Relaxed crystal structures

Cs3Nb2S11 (P21/c), relaxed in r2SCAN+rVV10:
{"group": "P2_1/c", "cell": {"a": 12.034, "b": 8.152, "c": 19.537, "beta": 103.69}, "sites": [["Cs", "4e", 0.009, 0.1806, 0.3382], ["Cs", "4e", 0.2275, 0.1836, 0.1206], ["Cs", "4e", 0.4584, 0.1512, 0.3562], ["Nb", "4e", 0.1966, 0.7268, 0.9964], ["Nb", "4e", 0.289, 0.6377, 0.3423], ["S", "4e", 0.0017, 0.1232, 0.5139], ["S", "4e", 0.0825, 0.5206, 0.4567], ["S", "4e", 0.108, 0.7258, 0.8435], ["S", "4e", 0.206, 0.6107, 0.783], ["S", "4e", 0.2285, 0.0716, 0.7701], ["S", "4e", 0.2548, 0.0516, 0.4721], ["S", "4e", 0.2542, 0.7444, 0.6123], ["S", "4e", 0.2537, 0.5027, 0.454], ["S", "4e", 0.3694, 0.6338, 0.9625], ["S", "4e", 0.4745, 0.7115, 0.319], ["S", "4e", 0.4837, 0.5678, 0.408]]}
